Computed properties of Sc3Zn4Si2 (P-62m)

The starting structure is a guess, made by putting other elements into another crystal's structure, and relaxing or resizing it with learned potentials.

Method
r2SCAN: meta-GGA DFT (our DFT code), gave the structure
PBEsol: plane-wave DFT (our DFT code), relaxed for itself
PET-MAD-S 1.6: machine-learned potential, relaxed for itself

Computing times, on virtual CPUs of a shared AMD EPYC server
Method | k-points | One run
r2SCAN (our DFT code) | 6×6×8 | 52 s on 1 CPU
PBEsol (our DFT code) | 6×6×8 | 42 s on 1 CPU
TM (VASP) | 6×6×8 | not given
r2SCAN+SOC (our DFT code) | 6×6×8 | 2.4 min on 1 CPU
HSE12s (our DFT code) | 6×6×8 | 2 min on 6 CPUs
HSE06 (our DFT code) | 6×6×8 | 87 s on 6 CPUs
PET-MAD-S 1.6 | n/a | under 1 s on 1 CPU
One run is the wall time to compute the 9-atom cell from scratch, at fixed geometry with those k-points, plus any analysis of its bands, orbitals and charges, which differs between methods.

The resistivity is only the part that phonons cause in a perfect, ordered crystal, by the Boltzmann equation with harmonic phonons and no thermal expansion. In tests, half of 74 compounds measured 1.1 to 2 times r2SCAN's value, or 1.2 to 2.1 times PBEsol's, in part from their defects. A quarter measured more, carbides often several times as much, and a few about a third less than was computed. The mean over directions is the inverse of the mean conductivity, and is near a polycrystal's value.

Structure
The crystal is hexagonal (P-62m). Its primitive cell in fractional coordinates:
a, b, c = 6.461, 6.461, 4.087 Å; α, β, γ = 90°, 90°, 120°
Si 0.6667 0.3333 0.5
Si 0.3333 0.6667 0.5
Sc 0 0.5675 0
Sc 0.5675 0 0
Sc 0.4325 0.4325 0
Zn 0 0 0
Zn 0 0.2428 0.5
Zn 0.2428 0 0.5
Zn 0.7572 0.7572 0.5

Stability
At 0 K, r2SCAN finds no imaginary vibration in a supercell of 108 atoms.

Properties
Formation energy (eV/atom): r2SCAN gives −0.614, PBEsol gives −0.611, PET-MAD-S 1.6 gives −0.643
Volume per atom (Å³): r2SCAN gives 16.41, PBEsol gives 16.04, PET-MAD-S 1.6 gives 16.39
Resistivity from phonons at 300 K (mean over directions), in μΩ cm: r2SCAN gives 36.3, PBEsol gives 33.4
Bulk modulus (GPa): PBEsol gives 105, PET-MAD-S 1.6 gives 94

It has no band gap in r2SCAN, and the states at the Fermi level are mainly Sc d. It has none in HSE12s or HSE06 either.